Relaxed crystal structures

LiBeP (F-43m), relaxed in r2SCAN:
{"group": "F-43m", "cell": {"a": 5.366}, "sites": [["Be", "4a", 0, 0, 0], ["P", "4c", 0.25, 0.25, 0.25], ["Li", "4b", 0.5, 0.5, 0.5]]}
